Relaxed structures from a DFT study of cyclo[CH2CH2CH2CHCH] adsorbed on Al/Co-terminated CoAl(110)

They can include metastable forms and reference structures, such as a clean host or a free molecule. Learned potentials proposed many of the starting structures, and made any amorphous part.

A slab (Al32C5Co32H8), relaxed in rev-vdW-DF2 with the first 32 atoms held:
77
Lattice="9.8332 0 0 -3.2777 9.2708 0 0 0 22.5" pbc="T T F"
Al 0 0 6
Co 2.458 0 6
Al 4.917 0 6
Co 7.375 0 6
Co -0.819 2.318 6
Al 1.639 2.318 6
Co 4.097 2.318 6
Al 6.555 2.318 6
Al -1.639 4.635 6
Co 0.819 4.635 6
Al 3.278 4.635 6
Co 5.736 4.635 6
Co -2.458 6.953 6
Al 0 6.953 6
Co 2.458 6.953 6
Al 4.917 6.953 6
Co 0.819 1.159 8.007
Al 3.278 1.159 8.007
Co 5.736 1.159 8.007
Al 8.194 1.159 8.007
Al 0 3.477 8.007
Co 2.458 3.477 8.007
Al 4.917 3.477 8.007
Co 7.375 3.477 8.007
Co -0.819 5.794 8.007
Al 1.639 5.794 8.007
Co 4.097 5.794 8.007
Al 6.555 5.794 8.007
Al -1.639 8.112 8.007
Co 0.819 8.112 8.007
Al 3.278 8.112 8.007
Co 5.736 8.112 8.007
Co 2.45 0.01 10.007
Co -0.809 2.306 9.997
Al 1.639 2.324 10.028
Co 4.08 2.324 10.009
Al 6.556 2.317 9.999
Co 0.831 4.634 10
Co 5.727 4.635 9.995
Al 8.178 4.647 10.01
Co 2.464 6.942 9.995
Al -0.001 6.957 9.995
Al 4.916 6.952 10.013
Co 7.367 6.963 9.992
Al 1.653 9.259 10.017
Co 4.108 9.269 9.995
Al 0.005 0.005 10.052
Al 3.273 4.625 10.064
Co 5.773 1.181 11.923
Co 7.348 3.455 11.93
Co -0.807 5.837 11.918
Co 0.804 8.07 11.93
Al -0.091 3.544 12.005
Co 4.123 5.825 11.958
Co 5.715 8.082 11.955
Al 3.365 1.107 12.058
Co 0.874 1.233 12.061
Al 8.214 1.152 12.129
Co 2.415 3.384 12.139
Al 4.91 3.485 12.105
Al 1.653 5.771 12.115
Al 6.58 5.779 12.145
Al -1.654 8.117 12.117
Al 3.255 8.125 12.142
H 0.921 1.509 13.744
C 1.945 2.103 13.729
C 1.765 3.518 14.061
H 0.733 3.877 14.213
H 3.584 0.708 14.443
H 4.58 2.907 14.66
C 2.918 1.521 14.789
H 3.218 4.879 15.023
C 2.713 3.916 15.19
C 3.696 2.738 15.302
H 2.293 1.082 15.589
H 2.123 4.011 16.12
H 4.073 2.593 16.324

A slab (Al32C5Co32H8), relaxed in rev-vdW-DF2 with the first 32 atoms held:
77
Lattice="9.8332 0 0 -3.2777 9.2708 0 0 0 22.5" pbc="T T F"
Al 0 0 6
Co 2.458 0 6
Al 4.917 0 6
Co 7.375 0 6
Co -0.819 2.318 6
Al 1.639 2.318 6
Co 4.097 2.318 6
Al 6.555 2.318 6
Al -1.639 4.635 6
Co 0.819 4.635 6
Al 3.278 4.635 6
Co 5.736 4.635 6
Co -2.458 6.953 6
Al 0 6.953 6
Co 2.458 6.953 6
Al 4.917 6.953 6
Co 0.819 1.159 8.007
Al 3.278 1.159 8.007
Co 5.736 1.159 8.007
Al 8.194 1.159 8.007
Al 0 3.477 8.007
Co 2.458 3.477 8.007
Al 4.917 3.477 8.007
Co 7.375 3.477 8.007
Co -0.819 5.794 8.007
Al 1.639 5.794 8.007
Co 4.097 5.794 8.007
Al 6.555 5.794 8.007
Al -1.639 8.112 8.007
Co 0.819 8.112 8.007
Al 3.278 8.112 8.007
Co 5.736 8.112 8.007
Co 7.367 0.005 9.996
Al 1.645 2.316 10.007
Co 4.105 2.312 9.996
Co 8.998 2.332 10.013
Co 0.817 4.636 9.991
Al 3.272 4.636 10.012
Co 5.755 4.625 10.013
Co -2.457 6.951 9.991
Al 0.004 6.959 10.003
Co 2.455 6.954 9.99
Al 4.913 6.958 10.007
Al -3.275 9.266 10.012
Co -0.818 9.268 9.99
Al 1.636 9.266 10.026
Al 6.56 2.324 10.056
Al 8.191 4.631 10.057
Co 0.83 1.162 11.918
Co 2.456 3.465 11.94
Co -0.783 5.845 11.923
Co 4.097 5.805 11.918
Co 0.804 8.09 11.947
Co 5.726 8.106 11.94
Co 5.724 1.142 11.969
Al 3.267 1.144 12.126
Al 8.221 1.146 12.063
Al 0.017 3.474 12.083
Al 4.897 3.497 12.062
Al 1.655 5.785 12.15
Al 6.548 5.808 12.083
Al -1.653 8.123 12.149
Al 3.268 8.097 12.126
Co 7.379 3.48 12.166
H 5.856 1.339 14
C 8.057 3.187 14.117
C 6.883 4.023 14.118
H -0.808 3.656 14.347
H 7.011 5.091 14.348
H 8.236 0.994 14.576
H 4.752 3.476 14.574
C 6.221 1.851 14.937
C 7.748 1.922 14.925
C 5.789 3.318 14.925
H 5.804 1.266 15.769
H 8.123 2.09 15.954
H 5.823 3.726 15.954

A slab (Al32C5Co32H8), relaxed in rev-vdW-DF2 with the first 32 atoms held:
77
Lattice="9.8332 0 0 -3.2777 9.2708 0 0 0 22.5" pbc="T T F"
Al 0 0 6
Co 2.458 0 6
Al 4.917 0 6
Co 7.375 0 6
Co -0.819 2.318 6
Al 1.639 2.318 6
Co 4.097 2.318 6
Al 6.555 2.318 6
Al -1.639 4.635 6
Co 0.819 4.635 6
Al 3.278 4.635 6
Co 5.736 4.635 6
Co -2.458 6.953 6
Al 0 6.953 6
Co 2.458 6.953 6
Al 4.917 6.953 6
Co 0.819 1.159 8.007
Al 3.278 1.159 8.007
Co 5.736 1.159 8.007
Al 8.194 1.159 8.007
Al 0 3.477 8.007
Co 2.458 3.477 8.007
Al 4.917 3.477 8.007
Co 7.375 3.477 8.007
Co -0.819 5.794 8.007
Al 1.639 5.794 8.007
Co 4.097 5.794 8.007
Al 6.555 5.794 8.007
Al -1.639 8.112 8.007
Co 0.819 8.112 8.007
Al 3.278 8.112 8.007
Co 5.736 8.112 8.007
Al -0.001 0.004 9.995
Al 4.916 0 10.012
Co 7.367 0.01 9.992
Al 1.653 2.307 10.018
Co 4.108 2.316 9.996
Co 9.006 2.327 10.006
Al -1.641 4.641 10.025
Co 0.8 4.641 10.012
Al 3.278 4.635 10
Co 5.746 4.624 9.998
Co -2.448 6.952 9.999
Co 2.45 6.953 9.995
Al 4.901 6.964 10.011
Co -0.814 9.26 9.996
Al 6.56 2.322 10.051
Al -0.005 6.944 10.063
Co 0.803 1.113 11.929
Co 2.497 3.5 11.928
Co 4.074 5.771 11.931
Co 5.75 8.155 11.917
Co 5.717 1.129 11.954
Al 6.468 5.863 12.012
Co 0.849 8.142 11.956
Al 3.254 1.171 12.141
Al 8.181 1.163 12.117
Al 0.088 3.422 12.063
Al 4.94 3.47 12.129
Co 7.431 3.548 12.055
Co -0.864 5.704 12.127
Al 1.638 5.802 12.105
Al -1.624 8.086 12.123
Al 3.305 8.097 12.143
H 7.486 3.822 13.748
C -1.315 4.395 13.715
C -1.488 5.818 14.043
H 7.31 6.154 14.235
H 0.674 3.624 14.417
C -0.356 3.789 14.79
H 0.437 6.55 14.78
H -0.721 2.804 15.118
C -0.526 6.19 15.175
H -0.932 6.983 15.819
C -0.343 4.848 15.909
H 0.574 4.81 16.516
H -1.2 4.675 16.581

A slab (Al32C5Co32H8), relaxed in rev-vdW-DF2 with the first 32 atoms held:
77
Lattice="9.8332 0 0 -3.2777 9.2708 0 0 0 22.5" pbc="T T F"
Al 0 0 6
Co 2.458 0 6
Al 4.917 0 6
Co 7.375 0 6
Co -0.819 2.318 6
Al 1.639 2.318 6
Co 4.097 2.318 6
Al 6.555 2.318 6
Al -1.639 4.635 6
Co 0.819 4.635 6
Al 3.278 4.635 6
Co 5.736 4.635 6
Co -2.458 6.953 6
Al 0 6.953 6
Co 2.458 6.953 6
Al 4.917 6.953 6
Co 0.819 1.159 8.007
Al 3.278 1.159 8.007
Co 5.736 1.159 8.007
Al 8.194 1.159 8.007
Al 0 3.477 8.007
Co 2.458 3.477 8.007
Al 4.917 3.477 8.007
Co 7.375 3.477 8.007
Co -0.819 5.794 8.007
Al 1.639 5.794 8.007
Co 4.097 5.794 8.007
Al 6.555 5.794 8.007
Al -1.639 8.112 8.007
Co 0.819 8.112 8.007
Al 3.278 8.112 8.007
Co 5.736 8.112 8.007
Al 0 0.001 10.012
Co 2.456 0.008 9.995
Al 4.918 -0.001 9.998
Co -0.807 2.316 9.995
Co 4.085 2.332 10.009
Al 6.571 2.308 10.017
Co 0.825 4.625 10
Al 3.272 4.633 10.028
Co 5.724 4.639 10.007
Al 8.19 4.635 9.995
Co 2.473 6.947 9.997
Al -0.016 6.965 10.01
Co 7.363 6.957 9.992
Co 4.103 9.261 9.995
Al 1.647 2.325 10.064
Al 4.914 6.947 10.052
Co 5.727 1.116 11.923
Co 7.41 3.506 11.93
Co -0.856 5.769 11.918
Co 0.831 8.145 11.93
Co 0.799 1.124 11.958
Al 1.545 5.858 12.006
Co 5.758 8.142 11.955
Al 3.268 1.162 12.105
Al 8.174 1.176 12.142
Al 4.994 3.411 12.057
Al 0.026 3.471 12.115
Co 2.53 3.55 12.139
Co 4.046 5.718 12.061
Al 6.546 5.807 12.116
Al -1.616 8.094 12.145
Al 3.291 8.095 12.129
C 3.584 4.416 13.728
H 3.812 5.579 13.745
C 2.189 4.123 14.06
H 1.513 4.982 14.21
H 5.438 3.32 14.44
H 3.684 1.662 14.662
C 4.453 3.686 14.788
H 1.376 2.308 15.025
C 2.122 3.099 15.19
C 3.556 2.554 15.302
H 4.667 4.419 15.587
H 1.841 3.627 16.12
H 3.817 2.247 16.325

A slab (Al32C5Co32H8), relaxed in rev-vdW-DF2 with the first 32 atoms held:
77
Lattice="9.8332 0 0 -3.2777 9.2708 0 0 0 22.5" pbc="T T F"
Al 0 0 6
Co 2.458 0 6
Al 4.917 0 6
Co 7.375 0 6
Co -0.819 2.318 6
Al 1.639 2.318 6
Co 4.097 2.318 6
Al 6.555 2.318 6
Al -1.639 4.635 6
Co 0.819 4.635 6
Al 3.278 4.635 6
Co 5.736 4.635 6
Co -2.458 6.953 6
Al 0 6.953 6
Co 2.458 6.953 6
Al 4.917 6.953 6
Co 0.819 1.159 8.007
Al 3.278 1.159 8.007
Co 5.736 1.159 8.007
Al 8.194 1.159 8.007
Al 0 3.477 8.007
Co 2.458 3.477 8.007
Al 4.917 3.477 8.007
Co 7.375 3.477 8.007
Co -0.819 5.794 8.007
Al 1.639 5.794 8.007
Co 4.097 5.794 8.007
Al 6.555 5.794 8.007
Al -1.639 8.112 8.007
Co 0.819 8.112 8.007
Al 3.278 8.112 8.007
Co 5.736 8.112 8.007
Co 2.45 0.005 9.996
Co -0.805 2.312 10.009
Al 1.644 2.32 10.046
Co 4.087 2.336 10.003
Al 6.562 2.319 10.008
Co 0.831 4.62 10.007
Co 5.729 4.635 9.996
Al 8.184 4.639 10.017
Al -0.003 6.954 10
Co 2.462 6.951 9.986
Al 4.917 6.954 10.011
Co 7.369 6.955 9.989
Al 1.649 9.267 10.011
Co 4.103 9.269 9.991
Al 6.554 9.269 10.039
Al 3.271 4.629 10.058
Co 5.755 1.174 11.924
Co 7.368 3.462 11.943
Co -0.812 5.813 11.922
Co 4.114 5.829 11.944
Co 0.807 8.101 11.93
Al 3.337 1.125 12.027
Co 0.834 1.161 12.007
Co 5.715 8.084 11.952
Al 8.187 1.149 12.12
Al -0.031 3.524 12.082
Al 4.92 3.477 12.116
Al 1.635 5.825 12.052
Al 6.571 5.779 12.147
Al -1.65 8.092 12.1
Al 3.262 8.13 12.143
Co 2.447 3.432 12.172
H 0.885 0.996 13.914
C 1.488 3.185 14.005
C 2.845 3.638 14.197
H 0.681 3.894 14.263
H 3.157 0.586 14.43
H 3.031 4.692 14.42
C 1.325 1.788 14.603
H 4.63 2.425 14.752
C 2.727 1.364 15.09
C 3.595 2.639 15.073
H 0.587 1.822 15.423
H 2.688 0.904 16.088
H 3.665 3.077 16.085
